Relaxed structures from a DFT study of these cases:
- (cyclopentadienyl)tris(dimethylamido)hafnium adsorbed on a full inhibitor layer of 1,2,4-triazole (bound by triazole + OH* → C2H2N3* + H2O; 3.4 per nm²) on amorphous SiO2 with 4.1 OH per nm²
- the reaction [C2H2N3]* + HfCp(NMe2)3 → NMe2* + [C2H2N3]Hf(C5H5)(NMe2)2 (HfCp(NMe2)3 = (cyclopentadienyl)tris(dimethylamido)hafnium) at a full inhibitor layer of 1,2,4-triazole (bound by triazole + OH* → C2H2N3* + H2O; 3.4 per nm²) on amorphous SiO2 with 4.1 OH per nm²
- the reaction O-H* + HfCp(NMe2)3 → O-Hf(C5H5)(NMe2)2* + HNMe2 (HfCp(NMe2)3 = (cyclopentadienyl)tris(dimethylamido)hafnium) at a full inhibitor layer of 1,2,4-triazole (bound by triazole + OH* → C2H2N3* + H2O; 3.4 per nm²) on amorphous SiO2 with 4.1 OH per nm²
- (cyclopentadienyl)tris(dimethylamido)hafnium adsorbed on a full inhibitor layer of 1,2,4-triazole (bound by triazole + OH* → C2H2N3* + H2O; 3.4 per nm²), less one molecule per cell, on amorphous SiO2 with 4.1 OH per nm²
- the reaction O-H* + HfCp(NMe2)3 → O-Hf(C5H5)(NMe2)2* + HNMe2 (HfCp(NMe2)3 = (cyclopentadienyl)tris(dimethylamido)hafnium) at a full inhibitor layer of 1,2,4-triazole (bound by triazole + OH* → C2H2N3* + H2O; 3.4 per nm²), less one molecule per cell, on amorphous SiO2 with 4.1 OH per nm²
- the reaction [C2H2N3]* + HfCp(NMe2)3 → NMe2* + [C2H2N3]Hf(C5H5)(NMe2)2 (HfCp(NMe2)3 = (cyclopentadienyl)tris(dimethylamido)hafnium) at a full inhibitor layer of 1,2,4-triazole (bound by triazole + OH* → C2H2N3* + H2O; 3.4 per nm²), less one molecule per cell, on amorphous SiO2 with 4.1 OH per nm²

They can include metastable forms and reference structures, such as a clean host or a free molecule. Learned potentials proposed many of the starting structures, and made any amorphous part.

A slab (C10H17N15O55Si29), relaxed in r2SCAN+rVV10 with the first 34 atoms held:
126
Lattice="12.0481 0 0 -0.1842 12.0409 0 0 0 27.5" pbc="T T F"
H 6.495 8.504 6
H 1.397 2.37 6.221
H 5.891 4.253 6.189
H 11.44 11.547 6.235
O 0.269 11.591 6.618
O 0.771 2.226 6.933
O 8.161 3.645 7.092
H 10.633 4.226 7.212
Si 6.606 3.958 7.436
Si 6.571 8.685 7.449
Si 0.771 0.764 7.654
O 7.192 10.182 7.743
H 2.94 4.14 7.884
Si 9.444 3.98 8.027
O 5.941 2.668 8.148
O 7.549 7.546 8.092
O 5.076 8.57 8.086
O 2.237 0.405 8.21
O 6.488 5.182 8.481
O 9.145 0.083 8.704
O 11.695 0.874 8.784
O 9.067 5.368 8.81
O 3.884 10.753 8.875
O 9.703 2.679 8.951
Si 7.654 6.183 8.968
Si 7.948 10.878 9
Si 3.326 0.06 9.347
Si 10.2 1.178 9.301
Si 4.285 9.267 9.312
O 8.806 9.659 9.647
O 2.968 8.441 9.835
O 6.863 11.426 10.101
O 5.329 9.28 10.562
O 2.308 11.819 10.685
Si 3.004 4.304 9.332
O 3.041 5.899 9.463
O 4.476 1.158 9.66
Si 5.354 2.516 9.658
O 4.364 3.735 9.991
O 1.784 3.638 10.168
O 7.318 6.462 10.518
Si 2.866 7.025 10.577
O 6.532 2.644 10.773
O 10.319 1.089 10.906
Si 9.231 9.471 11.196
O 1.417 6.798 11.267
O 10.727 9.986 11.416
O 11.719 3.264 11.566
O 4.141 7.042 11.595
Si 1.286 3.333 11.685
Si 7.119 11.472 11.715
O 9.03 3.161 11.772
O 9.024 7.97 11.751
Si 10.442 2.352 11.929
Si 4.984 8.408 11.931
Si 7.577 2.466 11.993
Si 7.692 7.064 11.96
Si 2 0.308 12.129
O 7.873 0.88 12.095
O 8.228 10.377 12.071
O 1.971 1.945 12.211
O 0.304 11.856 12.314
O 6.428 7.946 12.518
O 1.654 4.602 12.664
Si 1.148 6.156 12.733
Si 11.419 10.624 12.734
O 5.942 11.175 12.795
O 4.004 9.258 12.891
O 8.033 5.896 13.01
O 2.744 11.619 13.238
O 11.66 6.212 13.287
O 0.255 9.395 13.291
O 10.721 1.802 13.418
O 7.032 2.879 13.468
O 1.897 7.213 13.729
O 10.26 11.239 13.702
Si 3.349 10.294 13.961
H 5.461 5.872 14.118
H 8.201 9.072 14.127
Si 1.123 8.531 14.343
Si 10.184 0.643 14.398
Si 5.892 11.378 14.426
Si 8.545 5.58 14.518
O 9.105 4.082 14.648
O 6.114 0.894 14.776
O 8.695 1.094 14.812
Si 7.328 1.964 14.8
Si 11.307 6.559 14.859
O 2.268 9.516 14.886
O 9.719 6.604 14.988
O 4.511 10.773 14.958
H 9.999 3.93 15.064
C 5.819 6.069 15.118
C 8.091 9.569 15.075
N 7.181 10.556 15.274
O 0.03 7.892 15.368
N 7.127 5.939 15.473
N 11.673 3.981 15.592
N 0.013 5.283 15.805
N 0.048 11.886 15.842
N 11.074 0.512 15.884
H 0.692 2.206 15.968
C 0.665 3.282 16.008
N 5.087 6.443 16.142
N 8.8 9.35 16.156
N 7.123 2.779 16.323
C 1.273 5.256 16.321
H 5.001 3.086 16.522
N 1.701 4.024 16.466
H 1.829 6.15 16.561
N 7.302 10.989 16.579
N 7.242 6.243 16.806
C 5.979 3.119 16.981
C 8.276 10.236 17.045
C 6.006 6.535 17.146
C 0.407 11.866 17.111
C 10.805 0.835 17.175
N 8.176 2.921 17.196
H 1.331 11.406 17.427
H 9.913 1.382 17.45
N 11.767 0.419 17.969
H 8.624 10.33 18.062
N 6.237 3.485 18.213
H 5.751 6.813 18.156
C 7.587 3.344 18.293
H 8.153 3.563 19.185

A slab (C10H17N15O55Si29), relaxed in r2SCAN+rVV10 with the first 34 atoms held:
126
Lattice="12.0481 0 0 -0.1842 12.0409 0 0 0 27.5" pbc="T T F"
H 6.495 8.504 6
H 1.397 2.37 6.221
H 5.891 4.253 6.189
H 11.44 11.547 6.235
O 0.269 11.591 6.618
O 0.771 2.226 6.933
O 8.161 3.645 7.092
H 10.633 4.226 7.212
Si 6.606 3.958 7.436
Si 6.571 8.685 7.449
Si 0.771 0.764 7.654
O 7.192 10.182 7.743
H 2.94 4.14 7.884
Si 9.444 3.98 8.027
O 5.941 2.668 8.148
O 7.549 7.546 8.092
O 5.076 8.57 8.086
O 2.237 0.405 8.21
O 6.488 5.182 8.481
O 9.145 0.083 8.704
O 11.695 0.874 8.784
O 9.067 5.368 8.81
O 3.884 10.753 8.875
O 9.703 2.679 8.951
Si 7.654 6.183 8.968
Si 7.948 10.878 9
Si 3.326 0.06 9.347
Si 10.2 1.178 9.301
Si 4.285 9.267 9.312
O 8.806 9.659 9.647
O 2.968 8.441 9.835
O 6.863 11.426 10.101
O 5.329 9.28 10.562
O 2.308 11.819 10.685
Si 3.004 4.304 9.332
O 3.04 5.899 9.462
O 4.475 1.158 9.659
Si 5.354 2.516 9.657
O 4.365 3.736 9.99
O 1.785 3.635 10.167
O 7.321 6.459 10.52
Si 2.865 7.024 10.576
O 6.533 2.643 10.77
O 10.318 1.089 10.907
Si 9.231 9.472 11.197
O 1.415 6.798 11.264
O 10.726 9.989 11.419
O 11.718 3.265 11.563
O 4.141 7.04 11.593
Si 1.286 3.333 11.684
O 9.025 7.97 11.749
Si 7.119 11.472 11.715
O 9.029 3.161 11.772
Si 10.442 2.353 11.929
Si 4.985 8.405 11.93
Si 7.576 2.466 11.992
Si 7.696 7.062 11.961
Si 2 0.307 12.13
O 7.871 0.88 12.096
O 8.227 10.377 12.07
O 1.969 1.944 12.212
O 0.306 11.852 12.319
O 6.429 7.942 12.516
O 1.654 4.603 12.661
Si 1.147 6.157 12.731
Si 11.414 10.626 12.74
O 5.94 11.172 12.793
O 4.005 9.255 12.892
O 8.044 5.898 13.013
O 2.748 11.619 13.237
O 11.66 6.212 13.288
O 0.241 9.394 13.303
O 10.723 1.806 13.418
O 7.027 2.882 13.464
O 1.896 7.216 13.723
O 10.254 11.247 13.704
Si 3.35 10.293 13.959
H 5.47 5.832 14.099
H 8.169 9.055 14.115
Si 1.121 8.53 14.346
Si 10.18 0.651 14.4
Si 5.893 11.377 14.424
Si 8.547 5.579 14.524
O 9.096 4.075 14.653
O 6.112 0.893 14.77
O 8.693 1.107 14.813
Si 7.322 1.97 14.798
Si 11.316 6.549 14.865
O 2.267 9.517 14.884
O 9.727 6.589 15.003
O 4.513 10.768 14.957
H 9.989 3.922 15.07
C 5.815 6.048 15.099
C 8.083 9.561 15.06
N 7.188 10.56 15.267
O 0.037 7.882 15.376
N 7.122 5.942 15.468
N 11.683 3.97 15.592
N 0.033 5.27 15.796
N 11.066 0.519 15.889
H 0.703 2.189 15.941
N 0.036 11.886 15.853
C 0.682 3.265 15.98
N 5.067 6.425 16.11
N 8.812 9.344 16.129
N 7.097 2.785 16.317
C 1.307 5.237 16.278
N 1.734 4.002 16.41
H 4.97 3.074 16.485
H 1.874 6.127 16.506
N 7.338 11.002 16.567
N 7.218 6.266 16.798
C 5.942 3.121 16.956
C 8.314 10.244 17.02
C 5.975 6.545 17.122
C 0.39 11.869 17.124
C 10.794 0.849 17.177
N 8.137 2.944 17.203
H 9.903 1.399 17.449
H 1.309 11.403 17.446
N 11.75 0.429 17.977
H 8.683 10.343 18.029
H 5.704 6.834 18.125
N 6.179 3.501 18.188
C 7.528 3.372 18.288
H 8.08 3.604 19.186

A slab (C21H40HfN18O55Si29), relaxed in r2SCAN+rVV10 with the first 34 atoms held:
164
Lattice="12.0481 0 0 -0.1842 12.0409 0 0 0 30" pbc="T T F"
H 6.495 8.504 6
H 1.397 2.37 6.221
H 5.891 4.253 6.189
H 11.44 11.547 6.236
O 0.269 11.591 6.618
O 0.771 2.226 6.933
O 8.161 3.645 7.092
H 10.633 4.226 7.212
Si 6.606 3.958 7.436
Si 6.571 8.685 7.449
Si 0.771 0.764 7.654
O 7.192 10.182 7.744
H 2.94 4.14 7.884
Si 9.444 3.98 8.027
O 5.941 2.668 8.148
O 7.549 7.546 8.092
O 5.076 8.57 8.086
O 2.237 0.405 8.21
O 6.488 5.182 8.481
O 9.145 0.083 8.704
O 11.695 0.874 8.784
O 9.067 5.368 8.81
O 3.884 10.753 8.875
O 9.703 2.679 8.951
Si 7.654 6.183 8.968
Si 7.948 10.878 9.001
Si 3.326 0.06 9.346
Si 10.2 1.178 9.301
Si 4.285 9.267 9.312
O 8.806 9.659 9.647
O 2.968 8.441 9.835
O 6.863 11.426 10.101
O 5.329 9.28 10.562
O 2.308 11.819 10.685
Si 2.983 4.319 9.33
O 2.949 5.905 9.518
Si 5.333 2.532 9.646
O 4.466 1.169 9.661
O 4.357 3.761 9.979
O 1.775 3.585 10.123
O 7.339 6.456 10.521
Si 2.801 7.047 10.63
O 6.529 2.658 10.741
O 10.334 1.108 10.908
Si 9.258 9.498 11.193
O 1.362 6.835 11.358
O 10.742 10.036 11.436
O 11.735 3.309 11.573
O 4.122 7.049 11.6
O 9.035 3.196 11.714
Si 1.314 3.358 11.661
O 9.054 7.997 11.728
Si 7.133 11.481 11.712
Si 10.45 2.398 11.893
Si 7.589 2.493 11.936
Si 7.742 7.073 11.949
Si 4.997 8.391 11.931
Si 2.021 0.324 12.132
O 7.865 0.904 12.092
O 8.253 10.402 12.074
O 1.968 1.957 12.197
O 0.346 11.837 12.379
O 6.451 7.917 12.512
O 1.729 4.626 12.605
Si 11.422 10.633 12.785
O 5.969 11.161 12.799
Si 1.153 6.163 12.86
O 4.05 9.273 12.899
O 8.199 5.908 12.969
O 2.818 11.662 13.208
O 10.678 1.886 13.401
O 7.056 2.942 13.406
O 0.148 9.363 13.397
O 11.818 6.099 13.684
O 1.996 7.28 13.72
O 10.254 11.325 13.707
Si 3.359 10.313 13.936
H 5.673 5.279 14.134
H 0.06 3.605 14.215
Si 10.179 0.726 14.392
Si 1.143 8.52 14.369
H 8.551 9.51 14.372
Si 5.856 11.412 14.408
Si 8.663 5.73 14.512
O 6.057 0.954 14.654
Si 7.283 1.994 14.71
O 8.682 1.183 14.849
O 9.061 4.182 14.805
O 2.251 9.59 14.849
C 5.906 5.957 14.942
O 9.843 6.671 15.025
O 4.499 10.798 14.966
C 0.542 3.797 15.154
N 7.179 6.202 15.35
C 8.282 10.043 15.268
Si 11.444 6.471 15.436
N 7.118 10.717 15.392
O 0.247 7.876 15.532
N 5.039 6.654 15.638
N 11.13 0.674 15.849
N 1.368 2.978 15.787
H 8.97 3.958 15.761
N 0.304 4.922 15.848
N 0.047 11.967 15.811
N 6.91 2.837 16.206
H 4.78 2.674 16.283
H 2.688 7.127 16.418
N 7.128 7.121 16.368
N 9.001 10.14 16.363
C 5.837 7.351 16.494
C 5.685 3.036 16.749
N 7.069 11.265 16.661
C 1.623 3.646 16.928
C 0.676 0.016 17.045
N 7.838 3.396 17.041
N 0.994 4.807 17.029
H 9.522 7.951 16.99
C 10.968 1.149 17.106
H 5.452 8.045 17.226
C 8.212 10.879 17.183
H 9.154 5.703 17.31
N 11.093 6.565 17.322
H 1.412 11.581 17.349
H 10.12 1.758 17.39
H 10.482 4.519 17.449
C 2.642 7.347 17.472
H 11.049 8.689 17.456
C 10.396 7.838 17.624
H 1.297 9.117 17.605
H 2.274 3.292 17.712
C 10.143 5.515 17.741
N 11.948 0.753 17.888
N 5.769 3.702 17.882
C 7.103 3.898 18.017
C 1.93 8.398 18.103
H 8.491 11.142 18.193
H 3.932 5.74 18.303
C 3.322 6.617 18.471
H 10.061 7.827 18.659
H 7.547 4.424 18.848
H 10.017 5.544 18.83
Hf 0.868 6.29 18.866
H 0.661 2.687 19.288
H 11.515 3.976 19.413
C 2.186 8.322 19.492
C 3.033 7.216 19.721
N 1.453 4.59 19.835
H 11.593 9.04 19.803
C 0.396 3.591 19.851
H 2.935 3.091 19.966
H 1.789 8.975 20.251
C 2.64 4.038 20.445
H 3.485 4.718 20.371
N 11.67 7.002 20.381
C 11.313 8.386 20.628
H 3.376 6.885 20.689
H 10.229 8.505 20.782
H 0.152 3.278 20.876
H 11.526 5.183 21.445
H 2.472 3.812 21.509
C 11.224 6.223 21.521
H 11.801 8.765 21.542
H 10.127 6.253 21.626
H 11.639 6.618 22.462

A molecule (C11H19HfN5), relaxed in r2SCAN+rVV10:
36
C11H19HfN5
C 0.107 -2.846 -2.266
N -1.063 -3.501 -2.253
C -1.823 -2.729 -1.468
N -1.176 -1.657 -1.014
N 0.091 -1.735 -1.538
H 0.983 -3.177 -2.803
H -2.851 -2.937 -1.216
Hf -0.083 0.116 -0.266
C 0.431 1.353 -2.369
C -0.984 1.348 -2.292
C -1.361 2.109 -1.168
C -0.179 2.583 -0.542
C 0.928 2.128 -1.296
H 1.024 0.838 -3.11
H -1.652 0.822 -2.957
H -2.371 2.276 -0.827
H -0.127 3.191 0.349
H 1.968 2.316 -1.075
C -1.227 -0.879 2.19
N -1.173 0.361 1.427
C -1.989 1.371 2.055
H -0.585 -1.647 1.746
H -0.879 -0.727 3.221
H -2.248 -1.284 2.234
H -1.651 1.57 3.083
H -1.952 2.308 1.504
H -3.041 1.057 2.122
C 2.866 -0.698 -0.123
N 1.709 -0.27 0.638
C 2.101 0.12 1.976
H 2.587 -0.983 -1.138
H 3.626 0.097 -0.191
H 3.351 -1.567 0.344
H 1.237 0.453 2.549
H 2.837 0.94 1.962
H 2.57 -0.719 2.512

A slab (C19H39HfN15O56Si29), relaxed in r2SCAN+rVV10 with the first 34 atoms held:
159
Lattice="12.0481 0 0 -0.1842 12.0409 0 0 0 30" pbc="T T F"
H 6.495 8.504 6
H 1.397 2.37 6.221
H 5.891 4.253 6.189
H 11.44 11.547 6.236
O 0.269 11.591 6.618
O 0.771 2.226 6.933
O 8.161 3.645 7.092
H 10.633 4.226 7.212
Si 6.606 3.958 7.436
Si 6.571 8.685 7.449
Si 0.771 0.764 7.654
O 7.192 10.182 7.744
H 2.94 4.14 7.884
Si 9.444 3.98 8.027
O 5.941 2.668 8.148
O 7.549 7.546 8.092
O 5.076 8.57 8.086
O 2.237 0.405 8.21
O 6.488 5.182 8.481
O 9.145 0.083 8.704
O 11.695 0.874 8.784
O 9.067 5.368 8.81
O 3.884 10.753 8.875
O 9.703 2.679 8.951
Si 7.654 6.183 8.968
Si 7.948 10.878 9.001
Si 3.326 0.06 9.346
Si 10.2 1.178 9.301
Si 4.285 9.267 9.312
O 8.806 9.659 9.647
O 2.968 8.441 9.835
O 6.863 11.426 10.101
O 5.329 9.28 10.562
O 2.308 11.819 10.685
Si 3.014 4.303 9.331
O 3.046 5.898 9.472
O 4.477 1.157 9.66
Si 5.362 2.512 9.664
O 4.373 3.734 9.991
O 1.787 3.632 10.153
O 7.293 6.468 10.512
Si 2.863 7.027 10.579
O 6.528 2.623 10.799
O 10.335 1.096 10.902
Si 9.193 9.441 11.206
O 1.419 6.796 11.28
O 10.698 9.944 11.398
O 11.718 3.288 11.554
O 4.123 7.057 11.611
Si 1.285 3.333 11.667
O 9.001 7.938 11.746
Si 7.123 11.474 11.718
O 9.039 3.151 11.784
Si 10.459 2.352 11.931
Si 4.982 8.411 11.933
Si 7.597 2.438 12.002
Si 7.66 7.044 11.972
Si 1.97 0.318 12.105
O 7.939 0.861 12.063
O 8.187 10.341 12.093
O 1.958 1.946 12.198
O 0.278 11.853 12.218
O 6.413 7.954 12.531
O 1.688 4.584 12.653
Si 1.169 6.125 12.736
Si 11.452 10.593 12.664
O 5.925 11.295 12.813
O 4.029 9.288 12.91
O 7.958 5.865 13.007
O 0.368 9.393 13.165
O 2.685 11.625 13.23
O 11.679 6.148 13.28
O 10.802 1.764 13.393
O 7.053 2.777 13.502
O 10.361 11.179 13.715
O 1.9 7.175 13.754
Si 3.312 10.32 13.942
Si 1.132 8.525 14.289
Si 10.291 0.597 14.379
O 9.24 4.122 14.453
Si 8.511 5.563 14.508
Si 5.873 11.372 14.45
O 8.805 1.046 14.78
Si 7.458 1.916 14.832
Si 11.234 6.6 14.785
O 9.652 6.708 14.864
O 2.267 9.499 14.88
O 4.44 10.865 14.948
O 6.276 0.814 14.993
H 9.941 3.934 15.125
N 6.914 10.199 15.249
O -0.051 7.961 15.26
H 5.509 8.594 15.524
O 7.348 5.675 15.607
N 8.226 10.363 15.618
C 6.509 8.974 15.667
N 0.469 0.119 15.775
H 3.186 5.691 15.803
N 11.208 0.53 15.861
N 11.504 4.12 15.988
N 11.86 5.444 15.954
H 7.333 6.547 16.07
C 8.513 9.233 16.221
H 4.801 5.171 16.281
N 7.484 8.34 16.276
N 7.44 2.758 16.356
H 3.392 4.129 16.6
C 3.747 5.163 16.599
H 9.489 9.044 16.641
H 5.378 2.986 16.884
C 0.726 5.663 16.92
N 8.616 3.061 17.004
C 0.183 3.636 16.975
C 0.607 11.956 17.038
H 1.184 6.618 17.118
H 3.682 7.737 17.07
C 10.839 0.516 17.164
C 6.412 3.131 17.156
H 0.136 2.602 17.274
H 1.595 11.628 17.327
H 9.85 0.805 17.486
N 0.984 4.55 17.573
H 5.237 7.07 17.602
C 4.163 7.109 17.847
N 11.841 0.147 17.933
N 3.577 5.786 17.893
H 2.841 2.144 18.002
C 8.196 3.601 18.128
N 6.847 3.666 18.272
H 4.055 7.615 18.806
H 8.89 3.954 18.877
C 2.813 2.45 19.04
H 0.232 7.726 19.108
H 10.962 5.659 19.411
H 0.647 2.307 19.543
H 4.96 2.879 19.513
Hf 2.62 4.95 19.557
C 1.655 2.549 19.844
C 3.93 2.814 19.834
H 5.52 5.585 19.787
H 1.85 7.817 19.847
C 0.847 7.402 19.97
N 0.897 5.961 20.089
C 11.617 5.432 20.275
H 11.636 4.348 20.397
C 5.199 6.03 20.731
N 3.754 6.115 20.812
H 5.667 7.024 20.815
H 0.399 7.872 20.859
C 2.05 2.981 21.129
C 3.454 3.14 21.124
H 11.126 5.866 21.159
H 5.617 5.414 21.547
H 1.394 3.166 21.966
H 4.058 3.477 21.953
C 3.356 6.646 22.095
H 2.27 6.69 22.175
H 3.758 7.658 22.256
H 3.73 6.024 22.928

A slab (C19H39HfN15O56Si29), relaxed in r2SCAN+rVV10 with the first 34 atoms held:
159
Lattice="12.0481 0 0 -0.1842 12.0409 0 0 0 30" pbc="T T F"
H 6.495 8.504 6
H 1.397 2.37 6.221
H 5.891 4.253 6.189
H 11.44 11.547 6.236
O 0.269 11.591 6.618
O 0.771 2.226 6.933
O 8.161 3.645 7.092
H 10.633 4.226 7.212
Si 6.606 3.958 7.436
Si 6.571 8.685 7.449
Si 0.771 0.764 7.654
O 7.192 10.182 7.744
H 2.94 4.14 7.884
Si 9.444 3.98 8.027
O 5.941 2.668 8.148
O 7.549 7.546 8.092
O 5.076 8.57 8.086
O 2.237 0.405 8.21
O 6.488 5.182 8.481
O 9.145 0.083 8.704
O 11.695 0.874 8.784
O 9.067 5.368 8.81
O 3.884 10.753 8.875
O 9.703 2.679 8.951
Si 7.654 6.183 8.968
Si 7.948 10.878 9.001
Si 3.326 0.06 9.346
Si 10.2 1.178 9.301
Si 4.285 9.267 9.312
O 8.806 9.659 9.647
O 2.968 8.441 9.835
O 6.863 11.426 10.101
O 5.329 9.28 10.562
O 2.308 11.819 10.685
Si 3.016 4.305 9.329
O 3.047 5.9 9.473
O 4.477 1.158 9.66
Si 5.363 2.512 9.666
O 4.375 3.736 9.991
O 1.789 3.633 10.147
O 7.296 6.463 10.514
Si 2.857 7.028 10.581
O 6.526 2.625 10.805
O 10.331 1.098 10.901
Si 9.187 9.44 11.208
O 1.41 6.793 11.276
O 10.691 9.946 11.397
O 11.719 3.292 11.542
O 4.115 7.061 11.616
Si 1.286 3.337 11.661
Si 7.122 11.478 11.717
O 9.04 3.158 11.781
O 8.996 7.937 11.752
Si 10.461 2.359 11.924
Si 4.979 8.412 11.934
Si 7.6 2.442 12.005
Si 7.657 7.039 11.977
Si 1.966 0.325 12.101
O 7.939 0.864 12.065
O 8.183 10.342 12.095
O 1.961 1.952 12.194
O 0.268 11.871 12.197
O 6.409 7.949 12.531
O 1.688 4.586 12.647
Si 1.162 6.124 12.735
Si 11.456 10.604 12.65
O 5.919 11.304 12.807
O 4.033 9.295 12.913
O 7.946 5.858 13.017
O 0.397 9.416 13.128
O 2.677 11.63 13.226
O 11.676 6.132 13.291
O 10.806 1.773 13.384
O 7.076 2.784 13.514
O 1.889 7.185 13.743
O 10.373 11.181 13.716
Si 3.308 10.329 13.939
Si 1.13 8.542 14.267
Si 10.311 0.603 14.373
Si 5.87 11.378 14.443
O 9.278 4.139 14.467
Si 8.515 5.566 14.516
O 8.824 1.039 14.783
Si 7.476 1.911 14.836
Si 11.218 6.623 14.78
O 9.635 6.738 14.844
O 2.266 9.505 14.876
O 4.433 10.884 14.944
O 6.287 0.816 14.99
H 9.909 3.943 15.197
O -0.078 8.004 15.218
N 6.905 10.196 15.236
H 5.497 8.588 15.461
H 4.307 4.04 15.605
H 2.592 4.44 15.602
O 7.371 5.646 15.637
C 6.491 8.968 15.633
N 8.211 10.355 15.626
N 0.531 0.149 15.678
N 11.275 0.558 15.827
H 4.94 6.276 15.871
H 3.264 6.836 15.888
N 11.833 5.536 16.015
N 11.514 4.208 16.14
H 7.324 6.528 16.08
N 7.456 8.326 16.25
C 8.487 9.218 16.22
C 3.441 4.202 16.271
N 7.468 2.712 16.383
C 4.077 6.457 16.533
H 9.456 9.023 16.651
H 3.201 3.255 16.762
C 0.944 0.036 16.926
N 8.655 3.033 16.999
C 0.623 5.869 17.019
C 11 0.638 17.149
H 5.436 2.663 17.063
C 0.148 3.834 17.206
N 3.698 5.245 17.232
H 1.024 6.856 17.171
H 4.345 7.242 17.244
H 1.766 11.766 17.163
C 6.471 2.862 17.292
H 10.033 0.945 17.517
H 0.12 2.825 17.588
N 0.876 4.826 17.778
N 0.009 0.328 17.87
C 8.275 3.36 18.215
H 6.027 5.813 18.298
N 6.941 3.264 18.449
H 1.391 8.726 18.445
H 2.346 2.214 18.75
H 3.093 8.443 18.89
H 8.987 3.672 18.964
H 6.471 7.375 19.026
Hf 3.047 5.365 19.211
C 6.01 6.392 19.22
C 2.065 8.341 19.236
H 11.717 7.184 19.334
C 2.617 2.848 19.582
H 4.857 2.785 19.595
N 1.769 6.963 19.569
N 4.658 6.54 19.715
H 6.657 5.872 19.946
C 3.93 3.121 20.034
C 0.421 6.87 20.083
H 1.926 9.01 20.099
H 0.636 3.505 20.35
C 1.712 3.52 20.434
H 0.176 5.849 20.377
H 5.078 8.324 20.771
C 4.667 7.316 20.938
H 0.275 7.522 20.957
C 3.833 3.967 21.161
H 3.658 7.428 21.339
C 2.462 4.216 21.408
H 4.664 4.37 21.721
H 5.291 6.846 21.716
H 2.06 4.839 22.195

A slab (C19H39HfN15O56Si29), relaxed in r2SCAN+rVV10 with the first 34 atoms held:
159
Lattice="12.0481 0 0 -0.1842 12.0409 0 0 0 30" pbc="T T F"
H 6.495 8.504 6
H 1.397 2.37 6.221
H 5.891 4.253 6.189
H 11.44 11.547 6.236
O 0.269 11.591 6.618
O 0.771 2.226 6.933
O 8.161 3.645 7.092
H 10.633 4.226 7.212
Si 6.606 3.958 7.436
Si 6.571 8.685 7.449
Si 0.771 0.764 7.654
O 7.192 10.182 7.744
H 2.94 4.14 7.884
Si 9.444 3.98 8.027
O 5.941 2.668 8.148
O 7.549 7.546 8.092
O 5.076 8.57 8.086
O 2.237 0.405 8.21
O 6.488 5.182 8.481
O 9.145 0.083 8.704
O 11.695 0.874 8.784
O 9.067 5.368 8.81
O 3.884 10.753 8.875
O 9.703 2.679 8.951
Si 7.654 6.183 8.968
Si 7.948 10.878 9.001
Si 3.326 0.06 9.346
Si 10.2 1.178 9.301
Si 4.285 9.267 9.312
O 8.806 9.659 9.647
O 2.968 8.441 9.835
O 6.863 11.426 10.101
O 5.329 9.28 10.562
O 2.308 11.819 10.685
Si 3.009 4.297 9.332
O 3.057 5.894 9.457
O 4.478 1.153 9.659
Si 5.359 2.508 9.659
O 4.365 3.724 9.998
O 1.778 3.632 10.157
O 7.315 6.456 10.522
Si 2.873 7.021 10.565
O 6.54 2.612 10.772
O 10.325 1.084 10.903
O 1.417 6.794 11.24
Si 9.2 9.455 11.208
O 10.694 9.983 11.421
O 11.712 3.259 11.577
O 4.134 7.045 11.596
Si 1.279 3.331 11.674
O 9.02 7.949 11.743
Si 7.116 11.473 11.717
O 9.032 3.146 11.787
Si 10.443 2.332 11.942
Si 4.993 8.398 11.929
Si 7.584 2.441 11.993
Si 7.69 7.042 11.98
Si 1.975 0.313 12.112
O 7.92 0.861 12.096
O 8.181 10.342 12.093
O 1.961 1.944 12.208
O 0.284 11.852 12.276
O 6.425 7.936 12.528
O 1.665 4.598 12.645
Si 1.154 6.147 12.699
Si 11.419 10.613 12.717
O 5.905 11.271 12.791
O 4.032 9.269 12.903
O 8.037 5.887 13.03
O 11.661 6.213 13.227
O 2.699 11.618 13.231
O 0.284 9.39 13.252
O 10.736 1.75 13.414
O 6.993 2.816 13.461
O 1.902 7.193 13.709
O 10.31 11.209 13.743
Si 3.32 10.302 13.936
Si 1.122 8.51 14.311
Si 10.202 0.608 14.429
Si 5.863 11.377 14.427
O 9.111 4.036 14.562
Si 8.52 5.543 14.551
Si 7.378 1.989 14.819
Si 11.315 6.52 14.802
O 6.237 0.833 14.922
O 8.754 1.157 14.869
H 10.03 3.874 14.891
O 2.27 9.489 14.869
O 4.448 10.839 14.947
O 9.739 6.572 14.976
N 6.935 10.24 15.242
N 11.773 3.932 15.343
O 0.014 7.872 15.325
N 8.262 10.415 15.528
H 0.881 2.186 15.551
O 7.313 5.76 15.583
H 5.555 8.637 15.62
C 0.793 3.249 15.71
N 0.037 5.224 15.704
C 6.558 9.024 15.706
N 11.12 0.557 15.912
N 0.08 11.91 15.938
H 7.363 6.621 16.062
C 8.593 9.298 16.135
H 5.032 3.394 16.233
N 7.117 2.887 16.287
N 1.772 3.991 16.282
C 1.274 5.21 16.264
N 7.57 8.407 16.273
H 9.595 9.117 16.494
H 3.808 7.029 16.631
H 1.746 6.098 16.661
C 5.967 3.413 16.777
C 10.917 1.117 17.13
C 0.68 0.067 17.176
N 8.11 3.084 17.213
H 10.046 1.724 17.347
H 2.273 8.873 17.354
H 1.425 11.687 17.532
H 10.783 6.843 17.589
C 3.993 6.84 17.707
H 4.273 5.795 17.816
N 11.907 0.827 17.948
N 6.157 3.941 17.964
H 4.872 7.447 17.98
C 7.478 3.713 18.182
H 10.477 4.554 18.182
H 3.496 3.815 18.381
H -0.068 7.85 18.424
C 2.571 8.608 18.381
N 2.845 7.185 18.519
C 11.241 7.058 18.57
H 3.468 9.205 18.614
H 7.988 4.013 19.084
N 11.83 5.865 19.147
H 1.778 8.925 19.062
H 1.115 2.942 19.197
C 10.84 4.814 19.191
H 10.436 7.464 19.204
C 3.077 3.968 19.361
H 11.234 3.91 19.652
C 1.815 3.512 19.792
H 9.959 5.134 19.772
Hf 1.705 6.062 19.844
C 3.688 4.66 20.433
H 4.662 5.128 20.399
C 1.637 3.922 21.135
N 1.356 7.5 21.245
H 3.403 7.976 21.295
C 2.799 4.629 21.536
H 11.345 7.231 21.506
H 0.766 3.737 21.748
C 2.479 8.195 21.839
H 2.334 9.286 21.815
H -0.111 8.845 21.949
C 0.129 7.771 21.96
H 2.968 5.075 22.505
H 2.631 7.911 22.892
H 0.194 7.468 23.017
